Relaxed structures from a DFT study of these cases:
- HfCl4 adsorbed on a full inhibitor layer of 2,2,6,6-tetramethyl-3,5-heptanedione (enol) (bound by Hthd + OH* → C11H19O2* + H2O; 1.7 per nm²) on amorphous HfO2 with 6.7 OH per nm²
- the reaction [C11H19O2]* + HfCl4 → Cl* + [C11H19O2]HfCl3* at a full inhibitor layer of 2,2,6,6-tetramethyl-3,5-heptanedione (enol) (bound by Hthd + OH* → C11H19O2* + H2O; 1.7 per nm²) on amorphous HfO2 with 6.7 OH per nm²
- the reaction O-H* + HfCl4 → O-HfCl3* + HCl at a full inhibitor layer of 2,2,6,6-tetramethyl-3,5-heptanedione (enol) (bound by Hthd + OH* → C11H19O2* + H2O; 1.7 per nm²) on amorphous HfO2 with 6.7 OH per nm²
- the reaction HfCl4 → HfCl3* + Cl* at a full inhibitor layer of 2,2,6,6-tetramethyl-3,5-heptanedione (enol) (bound by Hthd + OH* → C11H19O2* + H2O; 1.7 per nm²) on amorphous HfO2 with 6.7 OH per nm²
- HfCl4 adsorbed on a full inhibitor layer of 2,2,6,6-tetramethyl-3,5-heptanedione (enol) (bound by Hthd + OH* → C11H19O2* + H2O; 1.7 per nm²), less one molecule per cell, on amorphous HfO2 with 6.7 OH per nm²
- the reaction HfCl4 → HfCl3* + Cl* at a full inhibitor layer of 2,2,6,6-tetramethyl-3,5-heptanedione (enol) (bound by Hthd + OH* → C11H19O2* + H2O; 1.7 per nm²), less one molecule per cell, on amorphous HfO2 with 6.7 OH per nm²
- the reaction O-H* + HfCl4 → O-HfCl3* + HCl at a full inhibitor layer of 2,2,6,6-tetramethyl-3,5-heptanedione (enol) (bound by Hthd + OH* → C11H19O2* + H2O; 1.7 per nm²), less one molecule per cell, on amorphous HfO2 with 6.7 OH per nm²

They can include metastable forms and reference structures, such as a clean host or a free molecule. Learned potentials proposed many of the starting structures, and made any amorphous part.

A slab (C22Cl4H50Hf29O65), relaxed in r2SCAN+rVV10 with the first 49 atoms held:
170
Lattice="11.0452 0 0 -0.3012 10.8186 0 0 0 32.5" pbc="T T F"
H 3.936 6.808 6
O 4.147 7.473 6.655
H 0.503 1.544 7.021
H 2.618 3.776 7.005
O 1.034 0.885 7.479
O 1.971 3.436 7.627
H 6.892 8.544 7.691
O 1.544 9.102 7.869
O 9.528 8.735 8.066
Hf 3.057 7.979 8.209
H 4.377 10.627 8.22
O 2.018 6.307 8.3
O 4.565 9.685 8.312
O 6.901 8.257 8.61
Hf -0.088 9.996 8.559
O 10.165 4.413 8.75
Hf 2.333 1.742 8.914
O 4.261 1.958 8.916
Hf 1.026 4.792 8.981
H 6.879 6.044 8.958
O 9.872 0.572 9.287
O 6.962 5.309 9.578
O 7.571 2.533 9.751
Hf 8.725 8.243 9.782
O 1.72 0.124 9.932
Hf 5.617 9.168 10.042
O 1.548 3.061 10.13
Hf 8.717 4.309 10.109
O 3.958 7.954 10.117
Hf 5.618 2.347 10.356
O 9.403 6.454 10.389
O 10.53 9.066 10.431
O 5.564 0.263 10.567
Hf 8.797 1.012 10.78
O 7.66 9.826 10.836
O 0.983 5.385 10.872
O 5.046 4.194 10.951
O 6.887 7.56 10.973
O 9.74 2.813 11.216
Hf 6.206 5.764 11.69
O 1.466 8.172 11.661
Hf 0.733 10.249 11.7
Hf -0.152 6.857 11.828
Hf 0.517 3.438 11.92
O 7.726 4.499 11.956
O 4.279 2.079 12.061
O 6.846 1.814 12.203
Hf 3.387 7.977 12.179
O 5.192 9.052 12.168
O 9.952 0.189 12.258
O 1.005 1.494 12.362
O 4.171 6.142 12.362
O 10.262 5.047 12.575
O 2.782 10.173 12.57
Hf 5.183 0.319 12.669
Hf 4.025 3.952 12.792
O 9.402 8.114 12.802
Hf 7.362 8.705 12.775
O 2.039 4.133 13.157
O 6.788 6.868 13.461
Hf 7.395 3.151 13.623
O 5.768 4.383 13.624
O 6.675 10.445 13.62
O 0.437 9.9 13.72
O 0.412 6.835 13.903
Hf 10.71 1.06 13.978
O 10.954 3.143 14.138
O 3 8.1 14.279
O 8.79 1.76 14.426
O 4.394 0.156 14.542
Hf 10.243 5.12 14.549
O 3.774 2.798 14.572
Hf 10.133 8.612 14.731
Hf 2.238 10.091 14.733
O 8.267 4.731 14.846
O 7.893 8.671 14.892
O 6.4 1.961 14.99
Hf 1.851 3.302 15.041
O 1.469 1.223 15.101
H 5.514 5.312 15.108
Hf 7.806 0.189 15.335
O 9.575 10.497 15.297
O 3.221 5.221 15.371
Hf 7.519 6.661 15.359
Hf 1.868 6.82 15.37
O 9.551 6.811 15.583
O 0.753 4.946 15.809
Hf 4.638 1.62 15.949
O 0.952 8.616 15.868
O 5.718 5.751 15.984
O 3.304 0.018 16.705
O 6.182 0.332 16.727
O 2.912 3.047 16.938
H 6.301 3.472 16.965
H 9.877 1.396 17.051
Hf 4.097 5.015 17.136
O 5.377 3.31 17.187
H 2.571 0.219 17.296
H 8.574 4.626 17.314
O 2.624 6.619 17.344
O 7.997 10.016 17.306
O 7.59 7.157 17.418
H 5.775 10.431 17.353
H 0.29 10.472 17.472
H 10.768 5.953 17.716
H 2.54 2.897 17.815
C 9.609 1.412 18.109
H 2.484 7.23 18.069
H 8.542 1.632 18.202
H 4.452 9.085 18.193
C 8.826 9.764 18.209
C 8.482 7.271 18.323
C 8.308 4.764 18.365
H 7.224 4.858 18.44
H 6.136 8.62 18.48
C 0.111 10.621 18.539
H 10.166 2.229 18.575
O 4.942 6.392 18.599
C 9.033 8.475 18.749
C 9.971 0.094 18.785
C 10.51 5.872 18.77
H 1.008 0.647 18.9
H 8.612 3.867 18.903
C 5.246 9.041 18.945
C 8.993 5.977 18.982
O 3.305 4.301 19.08
H 10.861 4.897 19.121
H 0.444 9.722 19.062
H 0.008 6.646 19.319
H 5.462 10.063 19.275
H 9.766 8.404 19.539
H 1.073 3.099 19.836
C 4.569 6.767 19.755
H 2.683 8.725 19.964
H 2.495 2.096 20.163
C 4.807 8.231 20.157
C 9.692 0.212 20.29
C 3.272 4.746 20.271
H 8.625 0.366 20.474
Cl 6.494 2.623 20.501
C 8.676 5.976 20.484
C 1.762 2.768 20.616
H 10.233 1.07 20.694
C 3.888 5.937 20.656
H 7.597 5.952 20.654
C 3.495 8.833 20.69
H 9.705 10.142 20.839
H 9.117 5.081 20.94
H 6.858 8.041 20.858
H 3.642 9.902 20.862
H 9.085 6.846 21.002
H 0.74 5.305 21.181
C 2.448 3.951 21.295
C 5.88 8.32 21.251
H 1.193 2.201 21.355
H 3.174 8.381 21.629
H 5.944 9.353 21.604
H 3.722 6.299 21.659
C 1.39 4.861 21.935
H 4.096 2.714 21.977
H 5.648 7.682 22.105
C 3.372 3.417 22.397
H 1.845 5.667 22.511
H 0.77 4.273 22.616
Hf 7.092 2.979 22.694
H 3.905 4.225 22.899
Cl 9.362 2.679 22.954
H 2.786 2.879 23.146
Cl 6.589 5.096 23.462
Cl 6.06 1.396 24.012

A slab (C22Cl4H50Hf29O65), relaxed in r2SCAN+rVV10 with the first 49 atoms held:
170
Lattice="11.0452 0 0 -0.3012 10.8186 0 0 0 32.5" pbc="T T F"
H 3.936 6.808 6
O 4.147 7.473 6.655
H 0.503 1.544 7.021
H 2.618 3.776 7.005
O 1.034 0.885 7.479
O 1.971 3.436 7.627
H 6.892 8.544 7.691
O 1.544 9.102 7.869
O 9.528 8.735 8.066
Hf 3.057 7.979 8.209
H 4.377 10.627 8.22
O 2.018 6.307 8.3
O 4.565 9.685 8.312
O 6.901 8.257 8.61
Hf -0.088 9.996 8.559
O 10.165 4.413 8.75
Hf 2.333 1.742 8.914
O 4.261 1.958 8.916
Hf 1.026 4.792 8.981
H 6.879 6.044 8.958
O 9.872 0.572 9.287
O 6.962 5.309 9.578
O 7.571 2.533 9.751
Hf 8.725 8.243 9.782
O 1.72 0.124 9.932
Hf 5.617 9.168 10.042
O 1.548 3.061 10.13
Hf 8.717 4.309 10.109
O 3.958 7.954 10.117
Hf 5.618 2.347 10.356
O 9.403 6.454 10.389
O 10.53 9.066 10.431
O 5.564 0.263 10.567
Hf 8.797 1.012 10.78
O 7.66 9.826 10.836
O 0.983 5.385 10.872
O 5.046 4.194 10.951
O 6.887 7.56 10.973
O 9.74 2.813 11.216
Hf 6.206 5.764 11.69
O 1.466 8.172 11.661
Hf 0.733 10.249 11.7
Hf -0.152 6.857 11.828
Hf 0.517 3.438 11.92
O 7.726 4.499 11.956
O 4.279 2.079 12.061
O 6.846 1.814 12.203
Hf 3.387 7.977 12.179
O 5.192 9.052 12.168
O 9.95 0.188 12.257
O 1.005 1.492 12.359
O 4.176 6.143 12.363
O 10.26 5.047 12.573
O 2.782 10.17 12.568
Hf 5.186 0.319 12.668
Hf 4.026 3.952 12.795
O 9.405 8.117 12.806
Hf 7.366 8.709 12.774
O 2.04 4.13 13.153
O 6.796 6.87 13.461
Hf 7.397 3.149 13.624
O 5.77 4.38 13.63
O 6.677 10.446 13.616
O 0.439 9.901 13.72
O 0.413 6.831 13.901
Hf 10.708 1.06 13.976
O 10.952 3.142 14.131
O 3 8.101 14.28
O 8.79 1.758 14.425
O 4.393 0.162 14.534
Hf 10.239 5.117 14.548
O 3.773 2.795 14.571
Hf 10.139 8.618 14.738
Hf 2.244 10.087 14.727
O 8.265 4.728 14.858
O 7.895 8.682 14.896
O 6.41 1.949 15.001
Hf 1.849 3.3 15.038
O 1.465 1.226 15.1
H 5.526 5.322 15.101
Hf 7.803 0.184 15.34
O 9.579 10.503 15.3
O 3.226 5.229 15.353
Hf 7.525 6.671 15.356
Hf 1.859 6.815 15.368
O 9.554 6.811 15.576
O 0.749 4.94 15.802
Hf 4.64 1.623 15.949
O 0.956 8.618 15.867
O 5.723 5.771 15.976
O 3.309 0.026 16.696
O 6.156 0.289 16.724
O 2.909 3.066 16.933
H 6.305 3.486 16.923
H 9.775 1.549 17.106
Hf 4.104 5.038 17.118
O 5.383 3.323 17.156
H 2.578 0.224 17.29
O 8.026 10.094 17.324
H 0.316 10.812 17.318
O 2.559 6.559 17.352
O 7.605 7.22 17.404
H 5.749 10.398 17.364
H 8.391 4.596 17.481
H 2.549 2.913 17.814
H 10.713 5.686 17.823
H 2.425 7.163 18.084
C 8.933 9.81 18.14
C 9.584 1.488 18.18
C 8.543 7.32 18.262
H 8.516 1.646 18.353
H 3.516 8.944 18.403
C 0.189 10.781 18.402
C 8.129 4.847 18.514
O 4.891 6.507 18.546
H 6.086 8.665 18.511
H 7.058 5.046 18.562
C 9.211 8.502 18.588
C 10.055 0.151 18.745
H 10.133 2.304 18.657
H 0.581 9.828 18.762
H 1.072 0.771 18.864
C 10.426 5.764 18.873
C 8.925 6.042 19.031
H 8.345 3.974 19.133
O 3.457 4.278 19.071
H -0.005 6.539 19.336
H 9.995 8.407 19.326
H 10.667 4.816 19.36
C 3.465 8.969 19.494
C 5.955 8.927 19.56
C 4.582 6.813 19.742
H 5.896 10.015 19.659
H 2.534 8.505 19.835
H 3.437 10.021 19.793
H 3.632 1.973 20.035
H 1.343 3.144 20.009
C 4.694 8.292 20.135
H 6.847 8.594 20.094
C 9.867 0.16 20.268
C 3.553 4.648 20.285
H 8.811 0.226 20.543
C 8.581 6.231 20.517
H 10.395 1.014 20.702
C 4.055 5.892 20.663
H 7.502 6.343 20.658
H 9.971 10.066 20.715
H 9.074 7.108 20.937
C 1.525 3.443 21.043
C 3.762 2.311 21.065
H 8.907 5.352 21.081
H 0.973 4.366 21.232
H 4.833 2.416 21.25
C 3.025 3.638 21.304
C 4.66 8.524 21.647
H 3.368 1.545 21.737
H 1.132 2.666 21.703
H 3.977 6.184 21.696
H 4.816 9.588 21.841
Cl 0.711 7.626 22.065
H 3.701 8.245 22.088
H 5.455 7.973 22.155
C 3.225 4.077 22.753
H 4.278 4.256 22.977
H 2.662 4.984 22.981
Cl 8.412 9.026 23.214
H 2.868 3.291 23.421
Cl 0.847 0.303 23.482
Hf 10.686 9.003 23.577
Cl 0.02 8.161 25.68

A slab (C22Cl4H50Hf29O65), relaxed in r2SCAN+rVV10 with the first 49 atoms held:
170
Lattice="11.0452 0 0 -0.3012 10.8186 0 0 0 32.5" pbc="T T F"
H 3.936 6.808 6
O 4.147 7.473 6.655
H 0.503 1.544 7.021
H 2.618 3.776 7.005
O 1.034 0.885 7.479
O 1.971 3.436 7.627
H 6.892 8.544 7.691
O 1.544 9.102 7.869
O 9.528 8.735 8.066
Hf 3.057 7.979 8.209
H 4.377 10.627 8.22
O 2.018 6.307 8.3
O 4.565 9.685 8.312
O 6.901 8.257 8.61
Hf -0.088 9.996 8.559
O 10.165 4.413 8.75
Hf 2.333 1.742 8.914
O 4.261 1.958 8.916
Hf 1.026 4.792 8.981
H 6.879 6.044 8.958
O 9.872 0.572 9.287
O 6.962 5.309 9.578
O 7.571 2.533 9.751
Hf 8.725 8.243 9.782
O 1.72 0.124 9.932
Hf 5.617 9.168 10.042
O 1.548 3.061 10.13
Hf 8.717 4.309 10.109
O 3.958 7.954 10.117
Hf 5.618 2.347 10.356
O 9.403 6.454 10.389
O 10.53 9.066 10.431
O 5.564 0.263 10.567
Hf 8.797 1.012 10.78
O 7.66 9.826 10.836
O 0.983 5.385 10.872
O 5.046 4.194 10.951
O 6.887 7.56 10.973
O 9.74 2.813 11.216
Hf 6.206 5.764 11.69
O 1.466 8.172 11.661
Hf 0.733 10.249 11.7
Hf -0.152 6.857 11.828
Hf 0.517 3.438 11.92
O 7.726 4.499 11.956
O 4.279 2.079 12.061
O 6.846 1.814 12.203
Hf 3.387 7.977 12.179
O 5.192 9.052 12.168
O 9.953 0.188 12.257
O 1.004 1.495 12.362
O 4.172 6.143 12.362
O 10.262 5.047 12.575
O 2.782 10.173 12.57
Hf 5.182 0.318 12.67
Hf 4.025 3.951 12.792
O 9.402 8.114 12.801
Hf 7.362 8.704 12.775
O 2.038 4.133 13.157
O 6.788 6.866 13.459
Hf 7.394 3.152 13.622
O 5.767 4.383 13.623
O 6.676 10.444 13.62
O 0.438 9.9 13.72
O 0.412 6.835 13.902
Hf 10.709 1.06 13.978
O 10.954 3.143 14.139
O 3 8.101 14.278
O 8.79 1.76 14.427
O 4.393 0.156 14.543
Hf 10.243 5.12 14.549
O 3.772 2.797 14.572
Hf 10.132 8.612 14.73
Hf 2.238 10.092 14.735
O 8.267 4.731 14.846
O 7.893 8.669 14.891
O 6.399 1.961 14.989
Hf 1.85 3.303 15.042
O 1.468 1.223 15.102
H 5.506 5.322 15.108
Hf 7.805 0.189 15.335
O 9.574 10.495 15.296
O 3.22 5.22 15.371
Hf 7.519 6.661 15.358
Hf 1.867 6.821 15.369
O 9.551 6.811 15.582
O 0.753 4.947 15.809
Hf 4.638 1.622 15.95
O 0.952 8.616 15.867
O 5.714 5.759 15.983
O 3.304 0.02 16.706
O 6.18 0.33 16.726
O 2.912 3.049 16.939
H 9.92 1.387 17.047
H 6.301 3.477 16.961
Hf 4.096 5.018 17.136
O 5.377 3.314 17.184
H 2.571 0.223 17.296
H 8.571 4.625 17.309
O 2.623 6.622 17.342
O 7.999 10.016 17.305
H 5.772 10.426 17.349
O 7.59 7.156 17.416
H 0.309 10.436 17.503
H 10.77 5.927 17.722
H 2.539 2.899 17.816
C 9.629 1.408 18.099
H 2.489 7.239 18.064
H 8.561 1.63 18.17
H 4.485 9.089 18.189
C 8.83 9.762 18.206
C 8.482 7.268 18.321
C 8.303 4.761 18.36
H 7.218 4.857 18.435
H 6.163 8.621 18.508
H 10.178 2.225 18.576
O 4.938 6.399 18.598
C 0.116 10.608 18.564
C 9.035 8.473 18.746
C 9.974 0.091 18.787
C 10.506 5.863 18.777
H 1.013 0.64 18.916
H 8.605 3.862 18.897
C 8.989 5.972 18.981
C 5.266 9.045 18.955
O 3.307 4.306 19.08
H 10.854 4.893 19.145
H 0.441 9.72 19.109
H 0.004 6.644 19.315
H 5.479 10.067 19.288
H 9.768 8.401 19.536
H 1.065 3.122 19.83
C 4.571 6.77 19.757
H 2.685 8.734 19.906
H 2.48 2.105 20.149
C 4.801 8.236 20.159
C 9.674 0.216 20.287
C 3.276 4.749 20.272
H 8.606 0.383 20.454
Cl 6.491 2.626 20.5
C 8.664 5.973 20.482
C 1.752 2.78 20.607
H 7.584 5.956 20.646
H 10.219 1.068 20.698
C 3.897 5.935 20.659
C 3.473 8.834 20.658
H 3.615 9.903 20.844
H 9.667 10.143 20.843
H 9.096 5.074 20.939
H 6.835 8.048 20.91
H 9.077 6.84 21.002
H 0.76 5.333 21.193
H 1.179 2.211 21.343
C 2.449 3.952 21.293
C 5.848 8.332 21.277
H 3.122 8.373 21.582
H 5.906 9.369 21.624
H 3.735 6.295 21.664
C 1.399 4.867 21.943
H 4.084 2.691 21.966
H 5.596 7.703 22.133
C 3.372 3.403 22.39
H 1.863 5.657 22.536
H 0.767 4.277 22.611
Hf 7.089 2.969 22.696
H 3.919 4.204 22.89
Cl 9.359 2.67 22.954
H 2.781 2.875 23.143
Cl 6.592 5.086 23.467
Cl 6.055 1.377 24.002

A slab (C22H50Hf28O65), relaxed in r2SCAN+rVV10 with the first 49 atoms held:
165
Lattice="11.0452 0 0 -0.3012 10.8186 0 0 0 30" pbc="T T F"
H 3.936 6.808 6
O 4.147 7.473 6.655
H 0.503 1.544 7.021
H 2.618 3.776 7.005
O 1.034 0.885 7.479
O 1.971 3.436 7.627
H 6.892 8.544 7.691
O 1.544 9.102 7.87
O 9.528 8.735 8.066
Hf 3.057 7.979 8.209
H 4.377 10.627 8.22
O 2.018 6.307 8.3
O 4.565 9.685 8.312
O 6.901 8.257 8.61
Hf -0.088 9.996 8.559
O 10.165 4.413 8.75
Hf 2.333 1.742 8.914
O 4.261 1.958 8.916
Hf 1.026 4.792 8.981
H 6.879 6.044 8.958
O 9.872 0.572 9.287
O 6.962 5.309 9.578
O 7.571 2.533 9.751
Hf 8.725 8.243 9.782
O 1.72 0.124 9.932
Hf 5.617 9.168 10.042
O 1.548 3.061 10.13
Hf 8.717 4.309 10.109
O 3.958 7.954 10.117
Hf 5.618 2.347 10.356
O 9.403 6.454 10.389
O 10.53 9.066 10.431
O 5.564 0.263 10.567
Hf 8.797 1.012 10.78
O 7.66 9.826 10.836
O 0.983 5.385 10.872
O 5.046 4.194 10.951
O 6.887 7.56 10.973
O 9.74 2.813 11.216
Hf 6.206 5.764 11.69
O 1.466 8.172 11.661
Hf 0.733 10.249 11.7
Hf -0.152 6.857 11.828
Hf 0.517 3.438 11.92
O 7.726 4.499 11.956
O 4.279 2.079 12.061
O 6.846 1.814 12.203
Hf 3.387 7.977 12.179
O 5.192 9.052 12.168
O 9.953 0.187 12.255
O 1.006 1.493 12.36
O 4.177 6.144 12.363
O 10.26 5.047 12.575
O 2.782 10.17 12.568
Hf 5.183 0.317 12.668
Hf 4.025 3.952 12.793
O 9.405 8.117 12.806
Hf 7.367 8.707 12.774
O 2.038 4.131 13.152
O 6.799 6.866 13.461
Hf 7.396 3.152 13.622
O 5.769 4.381 13.628
O 6.676 10.443 13.619
O 0.439 9.9 13.72
O 0.412 6.832 13.901
Hf 10.708 1.06 13.975
O 10.952 3.141 14.132
O 2.999 8.1 14.28
O 8.79 1.761 14.422
O 4.391 0.161 14.537
O 3.771 2.795 14.568
Hf 10.238 5.115 14.55
Hf 10.137 8.617 14.737
Hf 2.24 10.089 14.73
O 8.265 4.727 14.863
O 7.897 8.677 14.896
O 6.406 1.95 14.995
Hf 1.847 3.3 15.035
O 1.466 1.223 15.102
H 5.523 5.338 15.094
Hf 7.801 0.193 15.338
O 3.225 5.229 15.345
O 9.575 10.502 15.294
Hf 7.529 6.672 15.36
Hf 1.856 6.816 15.367
O 9.558 6.81 15.579
O 0.748 4.936 15.805
Hf 4.638 1.624 15.947
O 0.957 8.619 15.868
O 5.719 5.782 15.971
O 3.309 0.026 16.703
O 6.156 0.304 16.727
O 2.913 3.064 16.931
H 6.309 3.494 16.899
H 9.846 1.522 17.028
O 5.391 3.33 17.144
Hf 4.105 5.035 17.107
H 2.575 0.231 17.29
O 8.014 10.089 17.31
O 2.554 6.547 17.35
O 7.618 7.21 17.415
H 5.746 10.41 17.362
H 0.348 10.733 17.378
H 8.43 4.604 17.527
H 2.554 2.911 17.812
H 10.752 5.698 17.895
C 9.604 1.499 18.094
H 2.422 7.151 18.083
C 8.928 9.823 18.125
H 8.532 1.675 18.216
C 8.555 7.33 18.272
H 5.968 8.695 18.432
O 4.889 6.508 18.528
H 3.398 8.909 18.483
C 0.181 10.783 18.456
H 10.14 2.327 18.567
C 8.161 4.857 18.558
H 7.087 5.043 18.598
C 9.216 8.52 18.582
C 10.034 0.177 18.726
H 1.049 0.805 18.878
C 10.447 5.795 18.939
H 0.559 9.861 18.899
O 3.49 4.269 19.066
C 8.941 6.068 19.067
H 8.384 3.99 19.182
H 9.996 8.442 19.325
H 10.688 4.857 19.449
H 0.003 6.584 19.396
C 5.885 8.963 19.485
C 3.396 8.898 19.576
H 5.778 10.047 19.583
C 4.62 6.792 19.736
H 2.507 8.373 19.944
H 3.327 9.938 19.906
H 3.864 1.948 19.953
H 6.822 8.677 19.965
H 1.515 2.991 20.056
C 4.691 8.271 20.134
C 9.765 0.238 20.238
C 3.661 4.6 20.282
H 8.697 0.36 20.439
C 8.574 6.284 20.545
H 10.292 1.095 20.669
C 4.17 5.839 20.668
H 7.496 6.43 20.661
H 9.805 10.155 20.749
C 4.019 2.264 20.986
H 9.087 7.149 20.969
H 5.091 2.425 21.131
C 1.724 3.273 21.09
H 8.856 5.399 21.124
C 3.222 3.542 21.296
H 1.13 4.16 21.325
C 4.738 8.489 21.648
H 3.698 1.459 21.652
H 1.4 2.459 21.742
H 4.143 6.106 21.71
H 4.867 9.556 21.845
H 5.58 7.962 22.103
H 3.818 8.171 22.142
C 3.467 3.953 22.746
H 4.522 4.164 22.93
H 2.883 4.834 23.021
H 3.167 3.137 23.408

A slab (C22H50Hf28O65), relaxed in r2SCAN+rVV10 with the first 49 atoms held:
165
Lattice="11.0452 0 0 -0.3012 10.8186 0 0 0 30" pbc="T T F"
H 3.936 6.808 6
O 4.147 7.473 6.655
H 0.503 1.544 7.021
H 2.618 3.776 7.005
O 1.034 0.885 7.479
O 1.971 3.436 7.627
H 6.892 8.544 7.691
O 1.544 9.102 7.87
O 9.528 8.735 8.066
Hf 3.057 7.979 8.209
H 4.377 10.627 8.22
O 2.018 6.307 8.3
O 4.565 9.685 8.312
O 6.901 8.257 8.61
Hf -0.088 9.996 8.559
O 10.165 4.413 8.75
Hf 2.333 1.742 8.914
O 4.261 1.958 8.916
Hf 1.026 4.792 8.981
H 6.879 6.044 8.958
O 9.872 0.572 9.287
O 6.962 5.309 9.578
O 7.571 2.533 9.751
Hf 8.725 8.243 9.782
O 1.72 0.124 9.932
Hf 5.617 9.168 10.042
O 1.548 3.061 10.13
Hf 8.717 4.309 10.109
O 3.958 7.954 10.117
Hf 5.618 2.347 10.356
O 9.403 6.454 10.389
O 10.53 9.066 10.431
O 5.564 0.263 10.567
Hf 8.797 1.012 10.78
O 7.66 9.826 10.836
O 0.983 5.385 10.872
O 5.046 4.194 10.951
O 6.887 7.56 10.973
O 9.74 2.813 11.216
Hf 6.206 5.764 11.69
O 1.466 8.172 11.661
Hf 0.733 10.249 11.7
Hf -0.152 6.857 11.828
Hf 0.517 3.438 11.92
O 7.726 4.499 11.956
O 4.279 2.079 12.061
O 6.846 1.814 12.203
Hf 3.387 7.977 12.179
O 5.192 9.052 12.168
O 9.954 0.188 12.254
O 1.006 1.494 12.36
O 4.174 6.144 12.361
O 10.261 5.048 12.575
O 2.781 10.171 12.568
Hf 5.189 0.321 12.669
Hf 4.025 3.953 12.793
O 9.404 8.116 12.803
Hf 7.363 8.703 12.775
O 2.039 4.13 13.152
O 6.798 6.864 13.462
Hf 7.399 3.153 13.621
O 5.77 4.383 13.624
O 6.68 10.443 13.615
O 0.439 9.9 13.719
O 0.412 6.833 13.903
Hf 10.71 1.06 13.974
O 10.953 3.143 14.132
O 2.996 8.102 14.281
O 8.792 1.761 14.422
O 4.395 0.154 14.538
O 3.773 2.797 14.568
Hf 10.24 5.118 14.551
Hf 10.134 8.614 14.732
Hf 2.241 10.09 14.73
O 8.267 4.728 14.858
O 7.893 8.674 14.897
O 6.402 1.956 14.98
Hf 1.848 3.301 15.038
O 1.465 1.226 15.1
H 5.529 5.314 15.087
Hf 7.808 0.189 15.332
O 9.576 10.497 15.292
O 3.221 5.229 15.352
Hf 7.526 6.667 15.368
Hf 1.859 6.819 15.372
O 9.556 6.813 15.585
O 0.749 4.942 15.807
Hf 4.641 1.622 15.944
O 0.951 8.618 15.87
O 5.721 5.758 15.966
O 3.3 0.028 16.702
O 6.182 0.325 16.715
O 2.911 3.059 16.929
H 6.307 3.48 16.922
H 9.999 1.341 17.024
Hf 4.106 5.024 17.112
O 5.386 3.315 17.156
H 2.562 0.239 17.283
O 8.007 10.023 17.312
H 5.777 10.423 17.341
O 2.588 6.578 17.351
O 7.602 7.145 17.432
H 8.478 4.579 17.468
H 0.332 10.355 17.59
H 2.552 2.904 17.811
H 10.718 5.845 17.825
C 9.68 1.408 18.065
H 8.616 1.659 18.097
H 2.442 7.168 18.092
H 4.414 9.122 18.155
C 8.824 9.771 18.226
C 8.462 7.273 18.367
H 10.232 2.229 18.529
C 8.205 4.769 18.51
H 6.101 8.673 18.468
H 7.124 4.904 18.567
O 4.923 6.44 18.551
C 0.113 10.581 18.637
C 9.973 0.105 18.804
C 9.014 8.484 18.781
C 10.446 5.825 18.881
C 5.198 9.084 18.918
H 1.023 0.61 18.968
H 8.472 3.885 19.091
O 3.422 4.264 19.068
C 8.93 5.986 19.08
H 0.402 9.711 19.229
H 10.764 4.86 19.29
H 5.397 10.107 19.253
H -0.039 6.609 19.396
H 9.728 8.419 19.589
C 4.553 6.798 19.714
H 2.623 8.705 19.876
H 1.368 2.84 19.99
H 2.914 1.982 20.091
C 4.752 8.265 20.12
C 9.627 0.287 20.289
C 3.419 4.691 20.264
H 8.565 0.515 20.415
C 3.923 5.94 20.624
C 8.619 6.054 20.583
C 3.412 8.829 20.623
H 10.204 1.12 20.701
C 2.177 2.548 20.664
H 7.541 6.049 20.76
H 3.523 9.901 20.805
H 6.796 8.153 20.851
H 9.553 10.213 20.875
H 9.042 5.174 21.077
H 9.043 6.942 21.055
C 5.802 8.383 21.234
C 2.809 3.771 21.326
H 1.759 1.888 21.427
H 0.952 4.903 21.473
H 3.769 6.288 21.634
H 3.08 8.36 21.55
H 5.816 9.412 21.604
H 4.707 2.773 21.708
C 1.734 4.517 22.129
H 5.587 7.722 22.076
C 3.939 3.317 22.263
H 2.149 5.354 22.691
H 1.273 3.832 22.845
H 4.414 4.168 22.753
H 3.538 2.655 23.034
